Relaxed structures from a DFT study of these cases:
- the reaction Sn(acac)2* + F* + Hacac(g) → Sn(acac)3* + HF(g) at a top Sn atom (originally bonded to 5 O and 1 F) on fluorinated rutile SnO2(110), with 9.3 F per nm²
- the reaction Sn(acac)3* + F* → Sn vacancy + SnF(acac)3(g) at a top Sn atom (originally bonded to 5 O and 1 F) on fluorinated rutile SnO2(110), with 9.3 F per nm²
- the reaction Sn* + 4 F* → Sn vacancy + SnF4(g) at a top Sn atom (originally bonded to 5 O and 1 F) on fluorinated rutile SnO2(110), with 9.3 F per nm²
- the reaction Sn* + 4 F* + 3 Hacac(g) → Sn vacancy + SnF(acac)3(g) + 3 HF(g) at a top Sn atom (originally bonded to 5 O and 1 F) on fluorinated rutile SnO2(110), with 9.3 F per nm²
- the reaction Sn(acac)2* + F* + Sn(acac)2(g) → Sn(acac)3* + SnF(acac)(g) at a top Sn atom (originally bonded to 5 O and 1 F) on fluorinated rutile SnO2(110), with 9.3 F per nm²
- the reaction Sn* + 4 F* + 3 Sn(acac)2(g) → Sn vacancy + SnF(acac)3(g) + 3 SnF(acac)(g) at a top Sn atom (originally bonded to 5 O and 1 F) on fluorinated rutile SnO2(110), with 9.3 F per nm²
- a top Sn atom (originally bonded to 5 O and 1 F) carrying 2 acac (the surface has 2 F fewer) on fluorinated rutile SnO2(110), with 9.3 F per nm²
- a top Sn atom (originally bonded to 5 O and 1 F) carrying 3 acac (the surface has 3 F fewer) on fluorinated rutile SnO2(110), with 9.3 F per nm²

They can include metastable forms and reference structures, such as a clean host or a free molecule. Learned potentials proposed many of the starting structures, and made any amorphous part.

A slab (C15F21H21O90Sn48), relaxed in r2SCAN+rVV10 with the first 78 atoms held:
195
Lattice="11.7086 0 0 4.0184 10.9974 0 0 0 35" pbc="T T F"
F 2.622 1.834 6.001
F 5.241 3.667 6.001
F 7.865 5.499 6.001
F 10.487 7.33 6.001
F 13.108 9.16 6
F 4.019 10.996 6
F 7.162 0.92 6.77
F 9.783 2.751 6.77
F 12.404 4.586 6.769
F 3.317 6.419 6.77
F 5.939 8.251 6.77
F 8.559 10.085 6.769
Sn 11.705 0.003 7.896
Sn 2.618 1.837 7.897
Sn 5.239 3.67 7.898
Sn 7.86 5.502 7.898
Sn 10.481 7.336 7.897
Sn 13.102 9.168 7.897
O 9.626 0.187 8.003
O 4.697 1.655 8.011
O 12.247 2.02 8.004
O 7.318 3.487 8.01
O 3.159 3.853 8.006
O 9.939 5.321 8.011
O 5.781 5.686 8.006
O 12.56 7.154 8.012
O 8.402 7.519 8.005
O 3.473 8.987 8.01
O 11.023 9.352 8.005
O 6.094 10.82 8.011
Sn 5.851 0.004 8.1
Sn 8.472 1.837 8.101
Sn 11.093 3.67 8.098
Sn 13.714 5.503 8.1
Sn 4.627 7.336 8.1
Sn 7.248 9.169 8.099
O 7.161 0.921 9.353
O 9.782 2.755 9.352
O 12.402 4.587 9.352
O 3.316 6.42 9.352
O 5.937 8.254 9.352
O 8.558 10.087 9.352
O 11.704 0.006 9.982
O 2.617 1.838 9.983
O 5.239 3.671 9.983
O 7.86 5.503 9.983
O 10.481 7.336 9.983
O 13.102 9.17 9.983
Sn 1.308 0.92 11.277
Sn 3.929 2.753 11.277
Sn 6.55 4.586 11.278
Sn 9.171 6.419 11.278
Sn 11.792 8.252 11.277
Sn 14.413 10.085 11.277
O 9.217 0.772 11.363
Sn 7.162 0.921 11.416
O 5.106 1.071 11.364
O 11.839 2.604 11.364
Sn 9.783 2.753 11.415
O 7.727 2.903 11.363
O 2.751 4.437 11.364
Sn 12.404 4.586 11.414
O 10.348 4.736 11.364
O 5.373 6.27 11.362
Sn 3.317 6.42 11.415
O 12.969 6.569 11.362
O 7.994 8.103 11.363
Sn 5.938 8.252 11.415
O 3.882 8.402 11.363
O 10.614 9.936 11.362
Sn 8.559 10.085 11.415
O 6.503 10.235 11.362
O 11.706 0.004 12.594
O 2.618 1.837 12.595
O 5.239 3.671 12.595
O 7.86 5.504 12.595
O 10.482 7.336 12.595
O 13.102 9.169 12.594
O 7.13 0.947 13.404
O 9.757 2.743 13.46
O 12.402 4.59 13.459
O 3.314 6.43 13.457
O 5.923 8.286 13.455
O 8.56 10.131 13.465
Sn 11.688 0.001 14.623
Sn 2.601 1.853 14.623
Sn 5.25 3.679 14.637
Sn 10.483 7.34 14.629
O 11.042 9.312 14.648
O 9.651 0.142 14.664
O 4.644 1.711 14.724
O 12.247 1.982 14.664
O 7.305 3.562 14.717
Sn 11.073 3.661 14.743
O 3.18 3.835 14.689
O 9.917 5.347 14.685
Sn 7.866 5.53 14.65
O 5.812 5.675 14.689
O 12.552 7.187 14.717
O 8.426 7.502 14.652
Sn 13.076 9.182 14.652
O 6.051 10.861 14.744
Sn 5.885 0.045 14.814
Sn 8.417 1.813 14.764
Sn 13.712 5.503 14.779
Sn 4.631 7.345 14.768
O 3.433 9.017 14.758
Sn 7.266 9.191 14.754
O 7.198 0.907 16.023
O 9.781 2.692 16.064
O 12.382 4.544 16.076
O 3.341 6.401 16.068
O 5.96 8.268 16.061
O 8.586 10.074 16.071
O 11.588 0.078 16.721
O 2.494 1.925 16.682
O 5.255 3.738 16.695
O 7.923 5.605 16.747
O 10.485 7.342 16.664
O 13.014 9.206 16.778
Sn 1.263 0.946 17.929
Sn 3.932 2.756 17.889
Sn 6.615 4.604 17.94
O 13.016 6.525 18.03
Sn 11.788 8.127 18.021
O 3.884 8.414 18.028
Sn 14.413 10.042 17.965
O 4.941 1.137 18.084
Sn 9.674 2.769 18.07
O 2.77 4.382 18.064
Sn 12.394 4.555 18.147
O 5.437 6.261 18.072
Sn 3.368 6.378 18.137
Sn 9.221 6.519 18.065
O 8.034 8.22 18.133
Sn 5.968 8.275 18.128
F 10.598 9.84 18.15
Sn 8.55 10.232 18.117
O 6.455 10.311 18.081
O 11.731 2.54 18.201
O 10.319 4.726 18.174
O 7.78 3.085 18.36
O 9.341 0.707 18.679
F 5.188 3.775 19.246
F 2.473 1.894 19.292
O 10.54 7.319 19.322
F 13.23 9.031 19.314
F 4.134 10.886 19.298
F 7.825 5.674 19.361
F 12.496 4.474 20.08
F 3.325 6.42 20.063
F 5.9 8.289 20.061
O 8.673 10.324 20.202
O 6.697 1.297 20.258
Sn 8.585 0.745 20.585
O 9.565 2.611 20.551
H 10.311 5.032 20.862
H 6.244 10.155 20.902
C 4.102 0.184 20.974
C 5.909 1.925 21.065
H 7.172 3.65 21.111
O 11.781 9.928 21.079
C 4.656 1.414 21.368
O 10.327 0.023 21.453
C 10.377 3.003 21.503
H 10.863 7.611 21.472
C 6.798 10.818 21.565
C 6.333 3.232 21.667
H 5.504 3.939 21.652
H 12.578 7.436 21.705
H 2.21 0.716 21.808
C 10.349 4.457 21.787
H 4.028 2.038 21.99
C 11.051 0.719 22.245
C 11.674 7.863 22.16
C 11.837 9.337 22.216
C 11.124 2.12 22.273
H 9.423 4.657 22.342
H 11.208 4.773 22.372
H 6.981 10.259 22.49
O 8.198 1.229 22.633
H 6.642 3.078 22.702
H 4.498 10.011 22.797
H 11.77 2.562 23.019
H 11.523 7.427 23.146
C 4.084 10.902 23.267
C 12.013 10 23.44
C 8.124 0.38 23.591
H 0.841 0.464 23.785
H 15.048 10.562 23.994
H 11.998 9.396 24.335
C 8.181 0.988 24.959
H 9.082 1.6 25.042
H 7.329 1.66 25.083
H 8.166 0.241 25.749

A slab (C15F21H21O90Sn48), relaxed in r2SCAN+rVV10 with the first 78 atoms held:
195
Lattice="11.7086 0 0 4.0184 10.9974 0 0 0 35" pbc="T T F"
F 2.622 1.834 6.001
F 5.241 3.667 6.001
F 7.865 5.499 6.001
F 10.487 7.33 6.001
F 13.108 9.16 6
F 4.019 10.996 6
F 7.162 0.92 6.77
F 9.783 2.751 6.77
F 12.404 4.586 6.769
F 3.317 6.419 6.77
F 5.939 8.251 6.77
F 8.559 10.085 6.769
Sn 11.705 0.003 7.896
Sn 2.618 1.837 7.897
Sn 5.239 3.67 7.898
Sn 7.86 5.502 7.898
Sn 10.481 7.336 7.897
Sn 13.102 9.168 7.897
O 9.626 0.187 8.003
O 4.697 1.655 8.011
O 12.247 2.02 8.004
O 7.318 3.487 8.01
O 3.159 3.853 8.006
O 9.939 5.321 8.011
O 5.781 5.686 8.006
O 12.56 7.154 8.012
O 8.402 7.519 8.005
O 3.473 8.987 8.01
O 11.023 9.352 8.005
O 6.094 10.82 8.011
Sn 5.851 0.004 8.1
Sn 8.472 1.837 8.101
Sn 11.093 3.67 8.098
Sn 13.714 5.503 8.1
Sn 4.627 7.336 8.1
Sn 7.248 9.169 8.099
O 7.161 0.921 9.353
O 9.782 2.755 9.352
O 12.402 4.587 9.352
O 3.316 6.42 9.352
O 5.937 8.254 9.352
O 8.558 10.087 9.352
O 11.704 0.006 9.982
O 2.617 1.838 9.983
O 5.239 3.671 9.983
O 7.86 5.503 9.983
O 10.481 7.336 9.983
O 13.102 9.17 9.983
Sn 1.308 0.92 11.277
Sn 3.929 2.753 11.277
Sn 6.55 4.586 11.278
Sn 9.171 6.419 11.278
Sn 11.792 8.252 11.277
Sn 14.413 10.085 11.277
O 9.217 0.772 11.363
Sn 7.162 0.921 11.416
O 5.106 1.071 11.364
O 11.839 2.604 11.364
Sn 9.783 2.753 11.415
O 7.727 2.903 11.363
O 2.751 4.437 11.364
Sn 12.404 4.586 11.414
O 10.348 4.736 11.364
O 5.373 6.27 11.362
Sn 3.317 6.42 11.415
O 12.969 6.569 11.362
O 7.994 8.103 11.363
Sn 5.938 8.252 11.415
O 3.882 8.402 11.363
O 10.614 9.936 11.362
Sn 8.559 10.085 11.415
O 6.503 10.235 11.362
O 11.706 0.004 12.594
O 2.618 1.837 12.595
O 5.239 3.671 12.595
O 7.86 5.504 12.595
O 10.482 7.336 12.595
O 13.102 9.169 12.594
O 7.148 0.923 13.406
O 9.755 2.745 13.471
O 12.392 4.586 13.458
O 3.3 6.45 13.457
O 5.932 8.29 13.463
O 8.563 10.133 13.471
Sn 11.704 0.008 14.619
Sn 2.607 1.864 14.624
Sn 5.252 3.681 14.645
Sn 7.848 5.521 14.622
Sn 10.464 7.332 14.643
O 8.424 7.502 14.636
Sn 13.084 9.175 14.63
O 9.663 0.14 14.675
O 4.649 1.717 14.732
O 12.256 1.99 14.655
O 7.297 3.545 14.681
O 3.187 3.846 14.693
O 9.911 5.347 14.706
O 5.786 5.678 14.658
O 12.52 7.177 14.737
O 3.448 9.025 14.735
O 11.038 9.294 14.687
O 6.074 10.871 14.744
Sn 5.886 0.044 14.808
Sn 8.422 1.806 14.784
Sn 11.065 3.655 14.764
Sn 13.705 5.506 14.764
Sn 4.633 7.356 14.777
Sn 7.277 9.195 14.771
O 7.189 0.894 16.026
O 9.787 2.665 16.099
O 12.39 4.547 16.069
O 3.299 6.439 16.065
O 5.975 8.286 16.084
O 8.631 10.05 16.098
O 7.815 5.601 16.649
O 11.668 0.085 16.701
O 2.514 1.954 16.684
O 5.26 3.782 16.723
O 10.38 7.331 16.746
O 13.067 9.159 16.703
Sn 1.327 0.938 17.942
Sn 3.929 2.792 17.898
F 7.738 3.039 17.933
Sn 11.751 8.193 17.92
Sn 14.409 10.1 17.898
Sn 6.525 4.749 17.986
O 12.91 6.565 18.046
O 3.873 8.489 18.025
O 4.952 1.165 18.074
Sn 9.727 2.638 18.135
O 2.749 4.439 18.081
Sn 12.368 4.545 18.131
O 10.292 4.658 18.087
O 5.33 6.368 18.07
Sn 9.083 6.372 18.062
Sn 3.284 6.472 18.129
O 6.547 10.333 18.139
O 11.789 2.518 18.198
O 8.082 8.221 18.228
Sn 5.981 8.328 18.161
Sn 8.687 10.225 18.155
O 9.162 0.626 18.434
O 10.777 9.879 18.478
F 13.211 9.023 19.235
F 2.522 1.936 19.305
F 5.168 3.808 19.265
O 7.8 5.493 19.299
F 10.529 7.156 19.313
F 4.11 10.953 19.278
O 6.853 1.7 20.11
F 12.379 4.553 20.066
F 3.217 6.528 20.057
F 5.851 8.398 20.09
Sn 11.77 10.906 20.056
O 9.406 2.646 20.168
O 9.023 10.528 20.268
H 6.503 10.331 20.776
O 11.463 9.053 20.93
O 13.682 10.82 20.937
C 4.348 0.341 21.03
C 6.059 2.157 21.024
H 7.136 4.012 20.987
H 10.045 4.931 20.987
C 10.067 2.823 21.254
C 4.864 1.569 21.434
H 13.217 7.052 21.442
H 11.545 6.577 21.472
C 7.04 10.894 21.539
C 10.5 0.39 21.716
C 6.495 3.437 21.655
H 4.259 9.846 21.67
C 10.139 4.211 21.795
H 2.428 0.737 21.895
C 10.633 1.763 21.966
H 5.648 4.041 21.974
C 12.287 7.155 22.019
C 11.906 8.589 22.046
H 4.269 2.143 22.132
O 7.428 0.414 22.208
H 11.059 4.378 22.35
H 7.203 10.191 22.363
C 15.416 10.418 22.423
H 7.085 3.163 22.537
H 9.289 4.353 22.472
H 11.281 2.033 22.789
H 12.438 6.748 23.017
H 14.804 9.699 22.973
H 4.406 10.907 23.097
C 12.025 9.356 23.203
C 11.759 10.725 23.23
H 12.343 8.866 24.112
H 8.618 1.249 24.419
C 7.83 0.498 24.514
H 6.892 1.034 24.674
H 12.055 10.857 25.37

A slab (C15F21H21O90Sn48), relaxed in r2SCAN+rVV10 with the first 78 atoms held:
195
Lattice="11.7086 0 0 4.0184 10.9974 0 0 0 35" pbc="T T F"
F 2.622 1.834 6.001
F 5.241 3.667 6.001
F 7.865 5.499 6.001
F 10.487 7.33 6.001
F 13.108 9.16 6
F 4.019 10.996 6
F 7.162 0.92 6.77
F 9.783 2.751 6.77
F 12.404 4.586 6.769
F 3.317 6.419 6.77
F 5.939 8.251 6.77
F 8.559 10.085 6.769
Sn 11.705 0.003 7.896
Sn 2.618 1.837 7.897
Sn 5.239 3.67 7.898
Sn 7.86 5.502 7.898
Sn 10.481 7.336 7.897
Sn 13.102 9.168 7.897
O 9.626 0.187 8.003
O 4.697 1.655 8.011
O 12.247 2.02 8.004
O 7.318 3.487 8.01
O 3.159 3.853 8.006
O 9.939 5.321 8.011
O 5.781 5.686 8.006
O 12.56 7.154 8.012
O 8.402 7.519 8.005
O 3.473 8.987 8.01
O 11.023 9.352 8.005
O 6.094 10.82 8.011
Sn 5.851 0.004 8.1
Sn 8.472 1.837 8.101
Sn 11.093 3.67 8.098
Sn 13.714 5.503 8.1
Sn 4.627 7.336 8.1
Sn 7.248 9.169 8.099
O 7.161 0.921 9.353
O 9.782 2.755 9.352
O 12.402 4.587 9.352
O 3.316 6.42 9.352
O 5.937 8.254 9.352
O 8.558 10.087 9.352
O 11.704 0.006 9.982
O 2.617 1.838 9.983
O 5.239 3.671 9.983
O 7.86 5.503 9.983
O 10.481 7.336 9.983
O 13.102 9.17 9.983
Sn 1.308 0.92 11.277
Sn 3.929 2.753 11.277
Sn 6.55 4.586 11.278
Sn 9.171 6.419 11.278
Sn 11.792 8.252 11.277
Sn 14.413 10.085 11.277
O 9.217 0.772 11.363
Sn 7.162 0.921 11.416
O 5.106 1.071 11.364
O 11.839 2.604 11.364
Sn 9.783 2.753 11.415
O 7.727 2.903 11.363
O 2.751 4.437 11.364
Sn 12.404 4.586 11.414
O 10.348 4.736 11.364
O 5.373 6.27 11.362
Sn 3.317 6.42 11.415
O 12.969 6.569 11.362
O 7.994 8.103 11.363
Sn 5.938 8.252 11.415
O 3.882 8.402 11.363
O 10.614 9.936 11.362
Sn 8.559 10.085 11.415
O 6.503 10.235 11.362
O 11.706 0.004 12.594
O 2.618 1.837 12.595
O 5.239 3.671 12.595
O 7.86 5.504 12.595
O 10.482 7.336 12.595
O 13.102 9.169 12.594
O 7.13 0.947 13.404
O 9.757 2.743 13.461
O 12.402 4.59 13.459
O 3.314 6.43 13.458
O 5.923 8.286 13.456
O 8.56 10.131 13.465
Sn 11.688 0.001 14.623
Sn 2.601 1.853 14.623
Sn 5.25 3.679 14.637
Sn 10.483 7.34 14.629
O 11.042 9.312 14.649
O 9.651 0.142 14.665
O 4.644 1.711 14.725
O 12.247 1.982 14.665
O 7.306 3.562 14.718
Sn 11.074 3.661 14.742
O 3.18 3.835 14.691
O 9.917 5.347 14.685
Sn 7.866 5.53 14.65
O 5.813 5.675 14.691
O 12.552 7.187 14.718
O 8.426 7.502 14.653
Sn 13.076 9.182 14.651
O 6.051 10.861 14.744
Sn 5.885 0.046 14.814
Sn 8.417 1.813 14.764
Sn 13.712 5.503 14.779
Sn 4.631 7.345 14.767
O 3.433 9.017 14.759
Sn 7.267 9.191 14.753
O 7.198 0.907 16.024
O 9.781 2.692 16.064
O 12.382 4.544 16.076
O 3.341 6.4 16.068
O 5.96 8.268 16.061
O 8.586 10.074 16.071
O 11.588 0.078 16.721
O 2.494 1.925 16.682
O 5.256 3.737 16.695
O 7.923 5.604 16.747
O 10.486 7.342 16.664
O 13.014 9.206 16.778
Sn 1.263 0.946 17.929
Sn 3.932 2.756 17.888
Sn 6.615 4.604 17.939
O 13.017 6.524 18.03
Sn 11.788 8.127 18.021
O 3.884 8.414 18.028
Sn 14.413 10.042 17.965
O 4.941 1.137 18.087
Sn 9.674 2.77 18.069
O 2.771 4.382 18.065
Sn 12.394 4.555 18.147
O 5.437 6.261 18.073
Sn 3.368 6.378 18.137
Sn 9.221 6.519 18.065
O 8.034 8.22 18.132
Sn 5.968 8.275 18.127
Sn 8.551 10.231 18.117
O 6.456 10.311 18.082
O 11.732 2.54 18.203
O 10.32 4.726 18.175
F 10.598 9.84 18.151
O 7.779 3.085 18.36
O 9.343 0.708 18.68
F 5.188 3.774 19.246
F 2.473 1.894 19.293
O 10.541 7.32 19.322
F 13.231 9.03 19.314
F 4.133 10.885 19.299
F 7.825 5.673 19.361
F 12.498 4.473 20.08
F 3.327 6.419 20.063
F 5.901 8.287 20.06
O 8.674 10.323 20.202
O 6.697 1.295 20.262
O 9.562 2.619 20.548
Sn 8.587 0.75 20.585
H 10.315 5.042 20.846
H 6.246 10.15 20.903
C 4.102 0.182 20.975
C 5.907 1.925 21.066
H 7.166 3.652 21.111
O 11.791 9.931 21.081
C 4.654 1.412 21.368
O 10.331 0.037 21.46
C 10.372 3.018 21.499
H 10.887 7.609 21.472
C 6.799 10.814 21.566
C 6.329 3.232 21.667
H 5.499 3.937 21.653
H 12.602 7.446 21.712
H 2.209 0.712 21.806
C 10.339 4.474 21.775
H 4.024 2.037 21.988
C 11.052 0.739 22.249
C 11.694 7.867 22.163
C 11.845 9.342 22.218
C 11.122 2.141 22.272
H 9.404 4.676 22.313
H 11.189 4.793 22.372
H 6.981 10.257 22.492
O 8.198 1.236 22.633
H 6.639 3.079 22.702
H 4.498 10.033 22.813
H 11.767 2.586 23.017
H 11.543 7.431 23.149
C 4.087 10.929 23.277
C 12.011 10.008 23.442
C 8.116 0.388 23.591
H 0.845 0.495 23.788
H 15.051 10.597 24.009
H 11.993 9.405 24.338
C 8.158 0.999 24.959
H 9.05 1.624 25.045
H 7.296 1.659 25.078
H 8.149 0.252 25.75

A slab (C15F21H21O90Sn48), relaxed in r2SCAN+rVV10 with the first 78 atoms held:
195
Lattice="11.7086 0 0 4.0184 10.9974 0 0 0 35" pbc="T T F"
F 2.622 1.834 6.001
F 5.241 3.667 6.001
F 7.865 5.499 6.001
F 10.487 7.33 6.001
F 13.108 9.16 6
F 4.019 10.996 6
F 7.162 0.92 6.77
F 9.783 2.751 6.77
F 12.404 4.586 6.769
F 3.317 6.419 6.77
F 5.939 8.251 6.77
F 8.559 10.085 6.769
Sn 11.705 0.003 7.896
Sn 2.618 1.837 7.897
Sn 5.239 3.67 7.898
Sn 7.86 5.502 7.898
Sn 10.481 7.336 7.897
Sn 13.102 9.168 7.897
O 9.626 0.187 8.003
O 4.697 1.655 8.011
O 12.247 2.02 8.004
O 7.318 3.487 8.01
O 3.159 3.853 8.006
O 9.939 5.321 8.011
O 5.781 5.686 8.006
O 12.56 7.154 8.012
O 8.402 7.519 8.005
O 3.473 8.987 8.01
O 11.023 9.352 8.005
O 6.094 10.82 8.011
Sn 5.851 0.004 8.1
Sn 8.472 1.837 8.101
Sn 11.093 3.67 8.098
Sn 13.714 5.503 8.1
Sn 4.627 7.336 8.1
Sn 7.248 9.169 8.099
O 7.161 0.921 9.353
O 9.782 2.755 9.352
O 12.402 4.587 9.352
O 3.316 6.42 9.352
O 5.937 8.254 9.352
O 8.558 10.087 9.352
O 11.704 0.006 9.982
O 2.617 1.838 9.983
O 5.239 3.671 9.983
O 7.86 5.503 9.983
O 10.481 7.336 9.983
O 13.102 9.17 9.983
Sn 1.308 0.92 11.277
Sn 3.929 2.753 11.277
Sn 6.55 4.586 11.278
Sn 9.171 6.419 11.278
Sn 11.792 8.252 11.277
Sn 14.413 10.085 11.277
O 9.217 0.772 11.363
Sn 7.162 0.921 11.416
O 5.106 1.071 11.364
O 11.839 2.604 11.364
Sn 9.783 2.753 11.415
O 7.727 2.903 11.363
O 2.751 4.437 11.364
Sn 12.404 4.586 11.414
O 10.348 4.736 11.364
O 5.373 6.27 11.362
Sn 3.317 6.42 11.415
O 12.969 6.569 11.362
O 7.994 8.103 11.363
Sn 5.938 8.252 11.415
O 3.882 8.402 11.363
O 10.614 9.936 11.362
Sn 8.559 10.085 11.415
O 6.503 10.235 11.362
O 11.706 0.004 12.594
O 2.618 1.837 12.595
O 5.239 3.671 12.595
O 7.86 5.504 12.595
O 10.482 7.336 12.595
O 13.102 9.169 12.594
O 7.13 0.946 13.404
O 9.758 2.742 13.461
O 12.403 4.589 13.459
O 3.314 6.43 13.458
O 5.923 8.286 13.456
O 8.56 10.13 13.466
Sn 11.688 0.001 14.623
Sn 2.602 1.853 14.622
Sn 5.25 3.679 14.637
Sn 10.483 7.34 14.629
O 11.042 9.312 14.649
O 9.651 0.141 14.666
O 4.644 1.711 14.724
O 12.247 1.982 14.666
O 7.306 3.562 14.717
Sn 11.074 3.661 14.742
O 3.181 3.835 14.691
O 9.917 5.347 14.685
Sn 7.867 5.53 14.65
O 5.813 5.675 14.691
O 12.552 7.187 14.717
O 8.426 7.501 14.654
Sn 13.076 9.181 14.651
O 6.051 10.861 14.744
Sn 5.885 0.045 14.814
Sn 8.417 1.812 14.763
Sn 13.713 5.503 14.779
Sn 4.632 7.345 14.769
O 3.433 9.017 14.759
Sn 7.266 9.19 14.755
O 7.198 0.908 16.024
O 9.78 2.692 16.064
O 12.382 4.545 16.076
O 3.342 6.401 16.069
O 5.959 8.269 16.064
O 8.586 10.074 16.071
O 11.588 0.078 16.72
O 2.494 1.926 16.68
O 5.258 3.737 16.696
O 7.924 5.602 16.748
O 10.486 7.34 16.664
O 13.014 9.203 16.777
Sn 1.263 0.946 17.927
Sn 3.932 2.756 17.887
Sn 6.616 4.603 17.942
O 13.018 6.526 18.033
Sn 11.788 8.127 18.021
O 3.884 8.414 18.033
Sn 14.413 10.041 17.962
O 4.94 1.137 18.085
Sn 9.676 2.768 18.07
O 2.77 4.381 18.064
Sn 12.394 4.556 18.147
O 5.438 6.261 18.075
Sn 3.369 6.377 18.139
Sn 9.221 6.518 18.065
O 8.034 8.219 18.13
Sn 5.969 8.275 18.132
F 10.599 9.841 18.148
Sn 8.55 10.231 18.117
O 6.455 10.311 18.083
O 11.732 2.54 18.202
O 10.32 4.725 18.178
O 7.783 3.087 18.371
O 9.337 0.705 18.67
F 5.187 3.773 19.246
F 2.474 1.892 19.29
O 10.539 7.32 19.321
F 13.225 9.039 19.316
F 4.131 10.89 19.297
F 7.825 5.676 19.362
F 12.497 4.48 20.08
F 3.332 6.415 20.064
F 5.905 8.297 20.065
O 8.677 10.318 20.2
O 6.689 1.299 20.252
Sn 8.573 0.731 20.573
O 9.576 2.586 20.563
H 6.16 10.363 20.809
H 10.338 4.99 20.904
C 4.106 0.173 20.98
C 5.903 1.926 21.059
H 7.181 3.638 21.124
O 11.748 9.921 21.07
C 4.651 1.409 21.366
O 14.319 10.972 21.438
C 10.39 2.954 21.52
H 10.81 7.611 21.471
H 5.506 3.947 21.628
C 6.813 10.784 21.574
C 6.327 3.231 21.664
H 12.522 7.429 21.715
C 10.383 4.405 21.822
H 4.023 2.033 21.988
H 2.323 0.629 22.074
C 11.033 0.651 22.239
C 11.618 7.864 22.163
C 11.789 9.337 22.21
C 11.124 2.051 22.283
H 6.981 9.972 22.289
H 9.467 4.606 22.392
H 11.253 4.705 22.4
O 8.188 1.225 22.619
H 6.611 3.08 22.707
H 4.5 9.946 22.751
H 11.771 2.475 23.038
H 11.46 7.435 23.15
C 4.055 10.808 23.247
C 11.96 10.004 23.433
C 8.092 0.381 23.579
H 0.786 0.361 23.811
H 15.007 10.42 23.936
H 11.931 9.403 24.33
C 8.155 0.993 24.946
H 9.078 1.57 25.036
H 7.328 1.699 25.057
H 8.102 0.251 25.739
